Relaxed structures from a DFT study of interstitial Si at the Si core of the Frank partial of vacancy type in SiC (P63mc)

They can include metastable forms and reference structures, such as a clean host or a free molecule. Learned potentials proposed many of the starting structures, and made any amorphous part.

The defect in the dipole's cell (C360Si361, charge -1, net moment 1 μB), relaxed in r2SCAN:
721
Lattice="15.9459 -19.0004 0.0069 16.0182 19.0004 0.1043 0 0 12.3107" pbc="T T T"
Si 21.264 -10.886 0.045
C 15.937 -9.067 0.034
Si 14.18 -8.356 0.028
Si 19.472 -8.438 0.047
C 14.196 -6.48 0.048
C 21.253 -8.997 0.051
Si 24.799 -8.041 0.067
C 19.478 -6.553 0.063
C 24.803 -6.171 0.069
Si 15.982 -5.927 0.061
Si 21.233 -5.873 0.069
C 16.027 -4.058 0.088
C 21.242 -4.016 0.083
C 10.708 -3.702 0.063
Si 17.792 -3.438 0.088
Si 22.983 -3.351 0.092
Si 12.547 -3.333 0.092
Si 28.24 -2.459 0.123
C 17.862 -1.565 0.109
C 23.071 -1.502 0.135
Si 16.126 -0.936 0.127
Si 21.322 -0.926 0.129
C 16.12 0.928 0.141
Si 19.559 1.548 0.143
C 8.984 2.863 0.117
C 24.678 3.196 0.118
C 14.289 3.407 0.142
C 19.493 3.418 0.116
Si 26.524 3.493 0.122
Si 10.729 3.743 0.145
Si 21.256 3.971 0.107
Si 16.029 4.051 0.124
C 26.595 5.367 0.115
C 10.685 5.601 0.11
Si 7.115 5.744 0.067
C 21.277 5.842 0.092
C 16.008 5.924 0.106
Si 12.454 6.369 0.11
Si 17.77 6.563 0.098
C 7.126 7.651 0.066
C 12.466 8.245 0.094
C 17.769 8.455 0.085
Si 10.658 8.677 0.087
Si 15.993 9.065 0.087
C 10.663 10.557 0.072
C 12.685 -1.509 0.166
Si 10.976 -0.869 0.221
C 28.281 -0.495 0.189
C 21.318 0.917 0.164
Si 14.385 1.548 0.175
C 11.036 0.919 0.278
Si 9.218 1.023 0.391
Si 6.356 0.229 1.228
C 7.999 -3.315 1.41
Si 4.463 -2.309 1.43
C 4.499 -0.36 1.359
C 16.785 -16.759 1.491
C 18.618 -14.203 1.53
C 13.231 -14.029 1.518
Si 15.03 -13.486 1.527
C 15.043 -11.565 1.55
C 9.722 -11.058 1.54
Si 13.288 -10.808 1.548
C 7.943 -8.373 1.511
Si 11.515 -8.135 1.547
C 6.167 -5.672 1.483
Si 7.971 -5.22 1.468
C 2.639 -2.91 1.463
Si 0.814 0.313 1.465
C 6.348 2.284 1.483
Si 2.664 2.875 1.482
Si 20.405 -13.52 1.552
C 20.401 -11.59 1.576
Si 18.607 -10.998 1.566
C 18.598 -9.099 1.581
C 13.268 -8.917 1.562
C 23.925 -8.752 1.605
Si 16.83 -8.455 1.578
Si 22.118 -8.31 1.597
C 16.842 -6.567 1.598
C 22.118 -6.445 1.607
C 11.52 -6.255 1.559
Si 18.609 -5.939 1.605
Si 13.34 -5.826 1.589
Si 23.87 -5.723 1.616
C 18.639 -4.068 1.624
C 13.395 -3.978 1.627
C 23.847 -3.913 1.624
Si 15.18 -3.416 1.631
Si 20.389 -3.41 1.626
Si 9.817 -3.008 1.605
Si 25.49 -2.975 1.614
C 29.162 -3.027 1.646
Si 24.196 -1.107 1.602
C 30.949 -0.326 1.607
C 25.289 0.421 1.573
Si 27.224 0.479 1.569
C 27.362 2.533 1.587
Si 29.182 3.024 1.602
Si 8.035 3.306 1.631
Si 23.856 3.833 1.649
C 8.026 5.215 1.617
C 23.921 5.68 1.636
C 18.637 5.927 1.637
Si 9.774 6.093 1.642
Si 25.739 6.055 1.647
Si 15.123 6.529 1.643
Si 20.413 6.502 1.63
C 9.796 7.976 1.628
Si 7.981 8.371 1.607
C 15.122 8.413 1.628
C 20.416 8.388 1.62
Si 23.986 8.739 1.627
Si 13.328 8.93 1.63
Si 18.656 9.069 1.621
C 13.321 10.826 1.617
C 18.645 10.968 1.61
Si 11.511 11.291 1.61
Si 22.202 11.419 1.608
Si 16.863 11.618 1.611
C 11.501 13.206 1.604
C 16.851 13.539 1.6
Si 13.242 14.037 1.621
Si 18.645 14.165 1.589
Si 15.001 16.724 1.599
C 15.268 -1.553 1.666
C 20.456 -1.551 1.654
Si 13.544 -0.914 1.7
Si 18.71 -0.938 1.655
C 13.559 0.926 1.725
C 18.678 0.926 1.663
Si 16.947 1.56 1.675
C 11.673 3.319 1.693
C 16.887 3.436 1.663
C 22.079 3.363 1.664
Si 13.405 3.986 1.677
Si 18.636 4.051 1.653
C 13.368 5.835 1.65
C 9.947 -1.177 1.79
Si 11.822 1.506 1.789
Si 22.164 1.508 1.786
C 8.762 -0.069 2.04
C 7.284 -0.561 2.612
Si 7.183 -2.509 2.905
Si 3.575 0.301 2.935
C 14.04 -16.697 3.036
Si 15.87 -16.103 3.035
Si 8.848 -7.839 3.049
C 8.834 -5.942 3.025
Si 5.317 -4.949 3.015
C 5.352 -3.005 2.977
C 1.74 -0.333 2.986
C 3.588 2.234 3.011
Si 5.403 2.906 3.032
C 15.912 -14.175 3.062
Si 17.71 -13.559 3.072
Si 12.375 -13.294 3.064
C 17.716 -11.639 3.098
C 12.381 -11.375 3.08
Si 15.941 -10.969 3.094
Si 21.264 -10.888 3.124
Si 10.634 -10.551 3.078
C 15.935 -9.072 3.111
C 21.252 -9.002 3.131
C 10.603 -8.661 3.081
Si 14.179 -8.359 3.105
Si 19.473 -8.437 3.125
Si 24.801 -8.049 3.149
C 19.48 -6.55 3.142
C 14.195 -6.482 3.126
Si 15.981 -5.928 3.139
Si 21.236 -5.87 3.147
Si 10.662 -5.564 3.096
C 10.708 -3.701 3.14
Si 28.173 -2.362 3.145
C 28.079 -0.281 3.135
Si 29.972 0.344 3.13
Si 24.423 1.263 3.07
C 5.382 4.869 3.084
Si 7.116 5.744 3.144
C 7.126 7.65 3.144
C 10.665 10.553 3.15
C 21.304 10.848 3.148
Si 19.541 11.581 3.146
C 19.535 13.501 3.129
Si 15.941 14.166 3.14
C 15.927 16.096 3.132
Si 17.743 16.741 3.109
C 24.805 -6.182 3.152
Si 26.524 -5.27 3.15
C 16.025 -4.059 3.166
C 21.248 -4.006 3.159
Si 17.788 -3.439 3.166
Si 12.547 -3.332 3.169
Si 22.987 -3.32 3.155
C 26.493 -3.341 3.151
C 17.852 -1.568 3.189
C 12.686 -1.507 3.243
C 23.136 -1.425 3.156
Si 16.119 -0.935 3.206
Si 21.334 -0.912 3.187
C 16.104 0.929 3.217
C 21.198 0.911 3.237
Si 19.495 1.548 3.216
C 8.984 2.863 3.194
C 24.69 3.097 3.155
Si 26.531 3.319 3.154
C 14.284 3.407 3.219
C 19.472 3.422 3.195
Si 10.729 3.742 3.222
Si 21.231 3.991 3.193
Si 16.023 4.052 3.201
C 26.594 5.257 3.162
C 10.685 5.6 3.188
C 16.005 5.925 3.183
C 21.265 5.856 3.174
Si 23.063 6.341 3.171
Si 12.455 6.367 3.187
Si 17.767 6.565 3.175
C 12.467 8.242 3.171
C 23.069 8.217 3.164
C 17.768 8.456 3.162
Si 10.66 8.674 3.165
Si 21.317 8.957 3.159
Si 15.993 9.065 3.164
C 15.981 10.963 3.152
Si 14.182 11.527 3.157
C 14.166 13.454 3.154
Si 10.977 -0.868 3.298
Si 14.376 1.549 3.252
C 11.038 0.919 3.355
Si 9.219 1.023 3.468
Si 6.359 0.229 4.305
C 4.504 -0.36 4.435
Si 7.972 -5.22 4.545
C 8 -3.315 4.487
C 2.644 -2.911 4.539
Si 4.466 -2.309 4.507
Si 0.798 0.315 4.531
C 16.783 -16.759 4.568
C 18.616 -14.204 4.606
C 13.228 -14.037 4.6
Si 15.026 -13.49 4.605
Si 20.404 -13.521 4.63
C 15.04 -11.569 4.628
C 9.725 -11.089 4.608
Si 18.606 -10.999 4.643
Si 13.283 -10.818 4.623
C 13.266 -8.924 4.636
C 7.947 -8.377 4.587
Si 11.517 -8.133 4.622
C 11.521 -6.253 4.636
C 6.168 -5.673 4.561
C 6.349 2.284 4.561
Si 2.662 2.874 4.56
C 20.4 -11.592 4.654
C 18.597 -9.099 4.658
C 23.924 -8.756 4.684
Si 16.83 -8.457 4.654
Si 22.119 -8.31 4.674
C 16.842 -6.568 4.675
C 22.118 -6.444 4.684
Si 18.608 -5.939 4.682
Si 13.34 -5.825 4.665
Si 23.868 -5.715 4.687
C 18.638 -4.068 4.701
C 13.395 -3.977 4.704
C 23.841 -3.897 4.691
Si 15.178 -3.415 4.709
Si 20.389 -3.41 4.7
Si 9.817 -3.007 4.683
Si 25.487 -2.963 4.689
C 29.125 -2.957 4.68
C 15.265 -1.552 4.745
C 20.466 -1.555 4.714
Si 24.203 -1.082 4.688
Si 18.71 -0.938 4.726
C 30.906 -0.319 4.662
C 25.234 0.476 4.663
Si 27.167 0.518 4.673
C 18.638 0.923 4.741
C 27.361 2.517 4.688
Si 29.18 3.02 4.687
Si 8.035 3.306 4.708
C 16.877 3.437 4.742
C 22.071 3.362 4.721
Si 23.863 3.782 4.701
Si 18.624 4.054 4.729
C 8.027 5.215 4.695
C 23.923 5.646 4.699
C 13.368 5.835 4.729
C 18.63 5.931 4.716
Si 25.744 6.004 4.704
Si 9.775 6.093 4.72
Si 15.123 6.528 4.722
Si 20.405 6.51 4.708
C 9.796 7.975 4.705
Si 7.981 8.369 4.685
C 15.123 8.412 4.707
C 20.412 8.393 4.698
Si 23.989 8.733 4.699
Si 13.328 8.926 4.707
Si 18.653 9.071 4.699
C 13.32 10.82 4.692
C 18.645 10.969 4.687
Si 11.513 11.289 4.688
Si 22.203 11.417 4.685
Si 16.864 11.618 4.688
C 11.502 13.204 4.682
C 16.856 13.537 4.675
Si 13.229 14.063 4.679
Si 18.648 14.165 4.666
Si 14.984 16.739 4.663
Si 13.542 -0.913 4.779
C 13.558 0.927 4.806
Si 22.129 1.493 4.766
Si 16.924 1.56 4.756
C 11.672 3.32 4.772
Si 13.404 3.985 4.757
C 9.948 -1.176 4.868
Si 11.821 1.506 4.869
C 8.764 -0.069 5.118
C 7.285 -0.561 5.69
Si 7.184 -2.509 5.982
C 1.739 -0.333 6.05
Si 3.575 0.301 6.006
C 14.039 -16.697 6.12
Si 15.869 -16.104 6.115
C 15.911 -14.175 6.14
Si 17.71 -13.559 6.149
Si 12.373 -13.295 6.143
Si 10.634 -10.551 6.144
Si 8.848 -7.839 6.125
C 8.834 -5.942 6.102
Si 5.317 -4.949 6.093
C 5.352 -3.005 6.055
C 3.588 2.234 6.088
Si 5.403 2.906 6.109
C 17.716 -11.639 6.175
C 12.38 -11.375 6.16
Si 15.941 -10.969 6.17
Si 21.264 -10.888 6.201
C 15.935 -9.072 6.187
C 21.252 -9.002 6.208
C 10.603 -8.661 6.152
Si 14.179 -8.359 6.179
Si 19.473 -8.437 6.202
Si 24.801 -8.048 6.223
C 19.479 -6.55 6.219
C 14.195 -6.482 6.201
C 24.805 -6.182 6.222
Si 15.981 -5.927 6.215
Si 21.236 -5.869 6.224
Si 10.662 -5.564 6.173
Si 26.523 -5.269 6.227
C 16.024 -4.059 6.243
C 21.247 -4.007 6.235
C 10.708 -3.701 6.218
Si 17.788 -3.439 6.243
Si 12.547 -3.332 6.247
Si 22.986 -3.317 6.228
C 26.491 -3.34 6.225
Si 28.171 -2.362 6.215
C 23.133 -1.423 6.229
Si 21.328 -0.911 6.246
C 28.073 -0.281 6.211
Si 29.968 0.344 6.204
Si 24.378 1.263 6.236
C 24.686 3.096 6.236
Si 26.525 3.314 6.231
Si 21.228 3.992 6.248
C 5.382 4.869 6.161
C 26.593 5.255 6.24
Si 7.116 5.744 6.222
C 21.263 5.857 6.244
Si 23.062 6.34 6.231
C 7.126 7.65 6.222
C 12.467 8.242 6.249
C 23.068 8.217 6.233
C 17.768 8.456 6.242
Si 10.66 8.674 6.242
Si 21.316 8.957 6.235
Si 15.993 9.065 6.243
C 10.665 10.553 6.227
C 21.304 10.848 6.226
C 15.981 10.963 6.229
Si 14.182 11.527 6.223
Si 19.541 11.581 6.224
C 14.167 13.453 6.206
C 19.535 13.501 6.207
Si 15.941 14.166 6.208
C 15.926 16.095 6.191
Si 17.743 16.74 6.177
C 17.851 -1.568 6.262
C 12.686 -1.507 6.323
Si 16.118 -0.934 6.283
C 16.102 0.929 6.306
C 21.173 0.91 6.254
Si 14.375 1.549 6.336
Si 19.481 1.549 6.27
C 8.985 2.863 6.272
C 14.283 3.407 6.3
C 19.468 3.423 6.264
Si 10.729 3.742 6.301
Si 16.023 4.053 6.283
C 10.685 5.6 6.267
C 16.005 5.925 6.264
Si 12.455 6.367 6.266
Si 17.767 6.565 6.255
Si 10.977 -0.868 6.377
C 11.039 0.92 6.435
Si 9.22 1.024 6.547
Si 6.357 0.23 7.383
C 4.499 -0.36 7.511
C 16.785 -16.76 7.645
C 6.167 -5.672 7.639
Si 7.971 -5.22 7.623
C 7.999 -3.315 7.565
C 2.639 -2.91 7.614
Si 4.463 -2.309 7.584
Si 0.812 0.312 7.597
C 6.348 2.284 7.638
Si 2.664 2.874 7.637
C 18.618 -14.203 7.683
C 13.231 -14.03 7.681
Si 15.029 -13.487 7.683
Si 20.405 -13.52 7.707
C 15.042 -11.565 7.706
C 20.401 -11.59 7.732
C 9.721 -11.058 7.676
Si 18.607 -10.998 7.72
Si 13.288 -10.808 7.697
C 18.598 -9.099 7.736
C 13.268 -8.917 7.711
Si 16.83 -8.455 7.73
C 7.943 -8.373 7.664
Si 11.515 -8.135 7.697
C 11.52 -6.254 7.712
Si 13.34 -5.825 7.742
C 29.161 -3.029 7.711
C 30.946 -0.327 7.715
Si 22.156 1.503 7.7
Si 23.85 3.828 7.749
Si 13.241 14.036 7.736
Si 18.645 14.165 7.742
Si 14.999 16.723 7.726
C 23.925 -8.752 7.762
Si 22.118 -8.31 7.751
C 16.842 -6.567 7.751
C 22.118 -6.445 7.761
Si 18.608 -5.939 7.76
Si 23.87 -5.721 7.758
C 18.638 -4.069 7.778
C 13.395 -3.978 7.782
C 23.845 -3.911 7.757
Si 15.18 -3.416 7.788
Si 20.388 -3.411 7.774
Si 9.817 -3.008 7.76
Si 25.485 -2.967 7.764
C 15.269 -1.553 7.825
C 20.451 -1.553 7.776
Si 24.186 -1.094 7.776
Si 18.706 -0.938 7.797
C 25.274 0.432 7.76
Si 27.211 0.479 7.781
C 18.663 0.925 7.822
Si 16.939 1.56 7.839
C 27.361 2.534 7.788
Si 29.18 3.023 7.771
Si 8.035 3.306 7.786
C 16.885 3.437 7.822
C 22.072 3.365 7.774
Si 13.405 3.986 7.837
Si 18.634 4.052 7.807
C 8.026 5.215 7.773
C 23.919 5.679 7.763
C 13.368 5.835 7.809
C 18.636 5.928 7.795
Si 9.774 6.093 7.798
Si 25.736 6.055 7.759
Si 15.123 6.529 7.801
Si 20.412 6.503 7.787
C 9.796 7.976 7.783
Si 7.981 8.371 7.763
C 15.122 8.413 7.785
C 20.416 8.389 7.778
Si 23.986 8.739 7.772
Si 13.328 8.93 7.784
Si 18.656 9.069 7.778
C 13.321 10.826 7.768
C 18.645 10.968 7.765
Si 11.511 11.291 7.766
Si 22.202 11.419 7.763
Si 16.863 11.618 7.764
C 11.501 13.205 7.759
C 16.851 13.539 7.75
C 9.947 -1.177 7.946
Si 13.544 -0.914 7.859
C 13.56 0.927 7.89
Si 11.823 1.506 7.949
C 11.673 3.319 7.851
C 8.762 -0.069 8.196
C 7.283 -0.561 8.767
C 5.35 -3.004 9.132
Si 7.182 -2.51 9.06
C 1.736 -0.333 9.13
Si 3.573 0.301 9.086
C 14.033 -16.711 9.2
Si 15.871 -16.106 9.193
C 15.915 -14.173 9.217
Si 17.712 -13.559 9.225
Si 12.391 -13.254 9.217
C 12.392 -11.347 9.237
Si 15.946 -10.961 9.246
Si 10.634 -10.546 9.223
C 10.602 -8.658 9.231
Si 8.847 -7.839 9.203
C 8.834 -5.941 9.18
Si 5.315 -4.948 9.171
Si 28.239 -2.46 9.235
C 28.28 -0.498 9.156
C 3.588 2.234 9.166
Si 5.403 2.906 9.187
C 5.382 4.869 9.239
C 17.718 -11.638 9.252
Si 21.264 -10.886 9.28
C 15.936 -9.067 9.263
C 21.253 -8.997 9.287
Si 14.18 -8.356 9.257
Si 19.472 -8.438 9.281
Si 24.799 -8.041 9.305
C 19.478 -6.553 9.297
C 14.196 -6.48 9.279
C 24.803 -6.171 9.303
Si 15.982 -5.927 9.293
Si 21.233 -5.873 9.301
Si 10.661 -5.565 9.251
Si 26.519 -5.263 9.307
C 16.027 -4.058 9.322
C 21.242 -4.016 9.312
C 10.708 -3.702 9.296
Si 17.791 -3.438 9.322
Si 12.547 -3.333 9.325
Si 22.982 -3.348 9.291
C 26.501 -3.332 9.295
C 17.861 -1.566 9.344
C 23.067 -1.499 9.254
Si 21.315 -0.923 9.3
Si 30.033 0.303 9.262
C 21.288 0.917 9.306
Si 24.795 1.361 9.319
Si 19.545 1.548 9.334
C 24.678 3.204 9.276
C 19.488 3.419 9.342
Si 26.521 3.497 9.258
Si 21.252 3.973 9.328
C 26.594 5.37 9.286
C 10.685 5.601 9.344
Si 7.115 5.744 9.3
C 21.275 5.843 9.327
C 16.008 5.924 9.342
Si 23.069 6.342 9.311
Si 12.454 6.369 9.344
Si 17.77 6.563 9.333
C 7.126 7.651 9.299
C 12.466 8.245 9.327
C 23.073 8.218 9.314
C 17.769 8.455 9.32
Si 10.658 8.677 9.32
Si 21.319 8.957 9.314
Si 15.993 9.065 9.321
C 10.663 10.556 9.305
C 21.304 10.849 9.304
C 15.98 10.965 9.307
Si 14.181 11.53 9.304
Si 19.54 11.581 9.301
C 14.162 13.459 9.29
C 19.533 13.502 9.285
Si 15.939 14.166 9.287
C 15.924 16.095 9.272
Si 17.741 16.741 9.257
C 12.686 -1.508 9.4
Si 16.125 -0.936 9.363
C 16.118 0.928 9.387
Si 14.384 1.548 9.416
C 8.984 2.863 9.35
C 14.288 3.407 9.378
Si 10.729 3.743 9.379
Si 16.029 4.052 9.361
Si 10.976 -0.869 9.455
C 11.037 0.919 9.513
Si 9.219 1.023 9.625
Si 6.356 0.229 10.461
C 7.999 -3.315 10.643
C 4.498 -0.359 10.59
C 16.787 -16.761 10.723
C 7.944 -8.373 10.743
C 6.166 -5.671 10.716
Si 7.971 -5.22 10.701
C 2.637 -2.909 10.694
Si 4.462 -2.308 10.662
Si 0.813 0.311 10.686
C 6.348 2.284 10.716
Si 2.665 2.874 10.715
C 18.618 -14.202 10.761
C 13.26 -13.982 10.755
Si 15.046 -13.462 10.761
Si 20.405 -13.52 10.785
C 20.401 -11.59 10.81
C 15.055 -11.548 10.783
C 9.724 -11.057 10.763
Si 18.607 -10.998 10.798
Si 13.295 -10.798 10.778
C 18.597 -9.1 10.814
C 13.27 -8.91 10.792
C 23.926 -8.751 10.839
Si 16.83 -8.454 10.81
Si 22.124 -8.3 10.829
Si 11.515 -8.133 10.777
C 16.842 -6.566 10.83
C 22.129 -6.427 10.839
C 11.52 -6.253 10.791
Si 18.609 -5.938 10.837
Si 13.34 -5.826 10.821
Si 23.886 -5.678 10.841
C 23.879 -3.84 10.845
Si 9.817 -3.008 10.838
C 29.157 -3.007 10.834
Si 25.547 -2.819 10.843
Si 23.899 -1.056 10.848
Si 27.483 -0.496 10.829
C 30.942 -0.335 10.817
C 23.82 0.757 10.844
Si 26.478 1.365 10.817
C 27.367 2.94 10.842
Si 29.209 3.081 10.841
Si 7.981 8.372 10.841
C 13.321 10.827 10.847
C 18.645 10.968 10.843
Si 11.511 11.293 10.843
Si 22.202 11.419 10.841
Si 16.862 11.619 10.843
C 11.5 13.206 10.836
C 16.85 13.54 10.83
Si 13.239 14.042 10.834
Si 18.644 14.166 10.821
Si 15.003 16.719 10.818
C 18.643 -4.066 10.857
C 13.396 -3.978 10.86
Si 15.18 -3.416 10.865
Si 20.396 -3.408 10.855
C 15.269 -1.554 10.902
C 20.477 -1.542 10.871
Si 13.545 -0.915 10.935
Si 18.724 -0.938 10.882
C 18.717 0.928 10.899
Si 22.117 1.46 10.878
Si 16.969 1.559 10.914
Si 8.034 3.306 10.864
C 11.674 3.32 10.928
C 22.097 3.324 10.872
C 16.895 3.435 10.899
Si 23.865 3.825 10.855
Si 13.406 3.986 10.913
Si 18.644 4.047 10.885
C 8.026 5.216 10.851
C 23.924 5.673 10.856
C 13.368 5.836 10.885
C 18.641 5.924 10.872
Si 9.774 6.094 10.875
Si 25.742 6.058 10.859
Si 15.123 6.529 10.878
Si 20.417 6.5 10.864
C 9.795 7.977 10.861
C 15.122 8.413 10.862
C 20.418 8.386 10.855
Si 23.987 8.741 10.855
Si 13.328 8.931 10.862
Si 18.657 9.069 10.855
C 9.946 -1.177 11.024
C 13.56 0.925 10.964
Si 11.823 1.506 11.025
C 8.761 -0.07 11.273
C 7.283 -0.561 11.845
Si 7.182 -2.51 12.138
Si 5.315 -4.948 12.249
C 5.35 -3.004 12.21
C 1.737 -0.333 12.215
Si 3.574 0.301 12.166
C 3.588 2.234 12.244
C 14.033 -16.71 12.265
Si 15.872 -16.105 12.267
C 15.915 -14.173 12.295
Si 17.713 -13.559 12.306
Si 12.392 -13.254 12.299
C 17.718 -11.638 12.332
C 12.392 -11.347 12.313
Si 15.947 -10.961 12.328
Si 10.635 -10.546 12.309
C 10.602 -8.658 12.312
Si 8.847 -7.839 12.282
C 8.834 -5.941 12.257
Si 10.661 -5.565 12.329
Si 24.829 1.36 12.33
Si 5.403 2.906 12.265
C 5.382 4.869 12.316
Si 17.741 16.741 12.34
Si 26.52 -5.263 12.379
C 26.503 -3.332 12.388
Si 30.035 0.305 12.381
Si 23.069 6.344 12.401
C 23.073 8.219 12.395
Si 21.319 8.957 12.392
C 21.304 10.849 12.381
C 15.98 10.965 12.385
Si 14.181 11.53 12.386
Si 19.54 11.581 12.379
C 14.162 13.459 12.38
C 19.533 13.502 12.363
Si 15.939 14.166 12.371
C 15.925 16.095 12.361
